Relaxed surfaces of AgPb3F8 (P4/mbm)

Miller indices refer to the conventional cell with roughly a = 5.8 Å, c = 11.5 Å. A slab's termination, or an adsorbate's site, needn't be the most stable one. Unless it was free, the lattice is the bulk crystal's, which may come from another functional.

A (112) slab (24 Ag, 192 F and 72 Pb atoms), relaxed in r2SCAN+rVV10 with the first 96 atoms held:
288
Lattice="8.2856 0 0 0 28.4432 0 0 0 33.869" pbc="T T F"
F 6.214 10.89 13.944
F 6.214 25.111 13.944
F 6.214 3.505 14.415
F 4.708 7.021 14.415
F 7.721 7.021 14.415
F 4.166 14.09 14.385
F 8.262 14.09 14.385
F 6.214 17.727 14.415
F 4.708 21.243 14.415
F 7.721 21.243 14.415
F 4.166 28.312 14.385
F 8.262 28.312 14.385
F 2.071 3.478 14.453
F 2.071 17.7 14.453
F 2.071 10.231 14.863
F 2.071 24.453 14.863
Pb 0 11.677 15.203
Pb 4.143 11.677 15.203
Pb 0 25.898 15.203
Pb 4.143 25.898 15.203
Pb 2.071 1.077 15.251
Pb 6.214 1.077 15.251
Pb 0 4.699 15.299
Pb 4.143 4.699 15.299
Ag 2.071 8.188 15.251
Ag 6.214 8.188 15.251
Pb 2.071 15.298 15.251
Pb 6.214 15.298 15.251
Pb 0 18.92 15.299
Pb 4.143 18.92 15.299
Ag 2.071 22.409 15.251
Ag 6.214 22.409 15.251
F 2.071 6.144 15.639
F 2.071 20.365 15.639
F 2.071 12.897 16.049
F 2.071 27.118 16.049
F 4.166 2.285 16.117
F 8.262 2.285 16.117
F 4.708 9.354 16.087
F 7.721 9.354 16.087
F 6.214 12.87 16.087
F 4.166 16.507 16.117
F 8.262 16.507 16.117
F 4.708 23.575 16.087
F 7.721 23.575 16.087
F 6.214 27.091 16.087
F 6.214 5.485 16.558
F 6.214 19.707 16.558
F 2.071 8.476 17.311
F 2.071 22.698 17.311
F 2.071 1.092 17.782
F 6.214 1.065 17.82
F 0.565 4.608 17.782
F 3.578 4.608 17.782
F 0.023 11.676 17.752
F 4.119 11.676 17.752
F 2.071 15.313 17.782
F 6.214 15.286 17.82
F 0.565 18.829 17.782
F 3.578 18.829 17.782
F 0.023 25.898 17.752
F 4.119 25.898 17.752
F 6.214 7.818 18.23
F 6.214 22.039 18.23
Ag 2.071 5.774 18.618
Ag 6.214 5.774 18.618
Pb 0 9.263 18.57
Pb 4.143 9.263 18.57
Pb 2.071 12.885 18.618
Pb 6.214 12.885 18.618
Ag 2.071 19.995 18.618
Ag 6.214 19.995 18.618
Pb 0 23.484 18.57
Pb 4.143 23.484 18.57
Pb 2.071 27.106 18.618
Pb 6.214 27.106 18.618
Pb 0 2.285 18.666
Pb 4.143 2.285 18.666
Pb 0 16.507 18.666
Pb 4.143 16.507 18.666
F 6.214 3.73 19.006
F 6.214 17.952 19.006
F 6.214 10.483 19.416
F 6.214 24.705 19.416
F 0.565 6.94 19.454
F 3.578 6.94 19.454
F 2.071 10.456 19.454
F 0.023 14.093 19.484
F 4.119 14.093 19.484
F 0.565 21.162 19.454
F 3.578 21.162 19.454
F 2.071 24.678 19.454
F 0.023 28.315 19.484
F 4.119 28.315 19.484
F 2.071 3.072 19.925
F 2.071 17.293 19.925
F 6.214 1.389 7.539
F 6.214 15.61 7.539
F 6.214 8.274 7.785
F 6.214 22.496 7.785
F 4.161 4.659 7.957
F 8.267 4.659 7.957
F 2.071 8.326 8.009
F 4.553 11.918 8.042
F 7.876 11.918 8.042
F 4.161 18.88 7.957
F 8.267 18.88 7.957
F 2.071 22.547 8.009
F 4.553 26.14 8.042
F 7.876 26.14 8.042
F 2.071 0.599 8.114
F 2.071 14.821 8.114
Pb 4.236 2.237 8.5
Pb 8.192 2.237 8.5
Pb 6.214 5.94 8.541
Pb 4.236 16.458 8.5
Pb 8.192 16.458 8.5
Pb 6.214 20.162 8.541
Pb 2.071 5.83 8.557
Pb 4.161 9.474 8.595
Pb 8.268 9.474 8.595
Ag 2.071 12.869 8.612
Pb 2.071 20.052 8.557
Pb 4.161 23.696 8.595
Pb 8.268 23.696 8.595
Ag 2.071 27.091 8.612
Ag 6.214 13.021 8.679
Ag 6.214 27.242 8.679
F 2.071 10.897 9.102
F 2.071 25.119 9.102
F 6.214 3.338 9.41
F 2.071 3.53 9.43
F 6.214 17.559 9.41
F 2.071 17.752 9.43
F 4.685 0.007 9.495
F 7.743 0.007 9.495
F 4.216 7.132 9.463
F 8.213 7.132 9.463
F 4.685 14.229 9.495
F 7.743 14.229 9.495
F 4.216 21.353 9.463
F 8.213 21.353 9.463
F 6.214 10.187 9.848
F 6.214 24.409 9.848
F 2.071 13.255 10.744
F 2.071 27.477 10.744
F 2.071 5.945 10.935
F 2.071 20.167 10.935
F 0.014 2.283 10.962
F 4.129 2.283 10.962
F 6.214 5.87 10.974
F 0.513 9.44 10.964
F 3.63 9.44 10.964
F 0.014 16.504 10.962
F 4.129 16.504 10.962
F 6.214 20.092 10.974
F 0.513 23.661 10.964
F 3.63 23.661 10.964
F 6.214 12.632 11.489
F 6.214 26.853 11.489
Pb 2.071 3.469 11.848
Ag 2.071 10.591 11.828
Pb 2.071 17.691 11.848
Ag 2.071 24.812 11.828
Pb 6.214 3.476 11.892
Pb 4.147 7.111 11.933
Pb 8.281 7.111 11.933
Ag 6.214 10.57 11.891
Pb 0.006 14.063 11.861
Pb 4.136 14.063 11.861
Pb 6.214 17.698 11.892
Pb 4.147 21.333 11.933
Pb 8.281 21.333 11.933
Ag 6.214 24.791 11.891
Pb 0.006 28.285 11.861
Pb 4.136 28.285 11.861
F 6.214 8.507 12.311
F 6.214 22.729 12.311
F 2.071 1.096 12.72
F 6.214 1.105 12.69
F 0.014 4.715 12.732
F 4.129 4.715 12.732
F 0.541 11.714 12.724
F 3.601 11.714 12.724
F 2.071 15.318 12.72
F 6.214 15.327 12.69
F 0.014 18.937 12.732
F 4.129 18.937 12.732
F 0.541 25.936 12.724
F 3.601 25.936 12.724
F 2.071 7.928 13.153
F 2.071 22.15 13.153
F 6.214 6.033 20.716
F 6.214 20.255 20.716
F 4.684 2.247 21.145
F 7.744 2.247 21.145
F 4.157 9.246 21.137
F 8.271 9.246 21.137
F 6.214 12.865 21.149
F 4.684 16.469 21.145
F 7.744 16.469 21.145
F 4.157 23.468 21.137
F 8.271 23.468 21.137
F 6.214 27.087 21.149
F 2.071 12.856 21.179
F 2.071 27.078 21.179
F 2.071 5.454 21.558
F 2.071 19.676 21.558
Pb 0.005 6.85 21.936
Pb 4.138 6.85 21.936
Pb 0.005 21.072 21.936
Pb 4.138 21.072 21.936
Ag 2.071 3.392 21.978
Ag 6.214 3.371 22.041
Pb 2.071 10.485 21.977
Pb 6.214 10.492 22.021
Pb 4.149 14.12 22.008
Pb 8.279 14.12 22.008
Ag 2.071 17.614 21.978
Ag 6.214 17.592 22.041
Pb 2.071 24.707 21.977
Pb 6.214 24.714 22.021
Pb 4.149 28.342 22.008
Pb 8.279 28.342 22.008
F 2.071 1.33 22.38
F 2.071 15.551 22.38
F 4.656 4.522 22.905
F 7.773 4.522 22.905
F 6.214 8.016 22.934
F 2.071 8.092 22.895
F 4.156 11.679 22.907
F 8.272 11.679 22.907
F 4.656 18.743 22.905
F 7.773 18.743 22.905
F 6.214 22.238 22.934
F 2.071 22.313 22.895
F 4.156 25.901 22.907
F 8.272 25.901 22.907
F 6.214 0.706 23.126
F 6.214 14.928 23.126
F 2.071 3.774 24.021
F 2.071 17.996 24.021
F 0.073 6.83 24.406
F 4.07 6.83 24.406
F 6.214 10.431 24.439
F 0.542 13.954 24.374
F 3.601 13.954 24.374
F 0.073 21.051 24.406
F 4.07 21.051 24.406
F 6.214 24.653 24.439
F 0.542 28.176 24.374
F 3.601 28.176 24.374
F 2.071 10.624 24.459
F 2.071 24.845 24.459
F 6.214 3.064 24.767
F 6.214 17.286 24.767
Ag 2.071 0.941 25.19
Ag 2.071 15.162 25.19
Ag 6.214 1.092 25.257
Pb 0.018 4.487 25.274
Pb 4.125 4.487 25.274
Pb 2.071 8.021 25.328
Pb 6.214 8.131 25.312
Ag 6.214 15.314 25.257
Pb 0.018 18.709 25.274
Pb 4.125 18.709 25.274
Pb 2.071 22.243 25.328
Pb 6.214 22.353 25.312
Pb 0.093 11.725 25.369
Pb 4.049 11.725 25.369
Pb 0.093 25.946 25.369
Pb 4.049 25.946 25.369
F 0.41 2.043 25.827
F 3.733 2.043 25.827
F 6.214 13.362 25.755
F 0.41 16.265 25.827
F 3.733 16.265 25.827
F 6.214 27.584 25.755
F 6.214 5.636 25.86
F 0.019 9.303 25.912
F 4.124 9.303 25.912
F 6.214 19.857 25.86
F 0.019 23.524 25.912
F 4.124 23.524 25.912
F 2.071 5.687 26.084
F 2.071 19.909 26.084
F 2.071 12.573 26.33
F 2.071 26.794 26.33
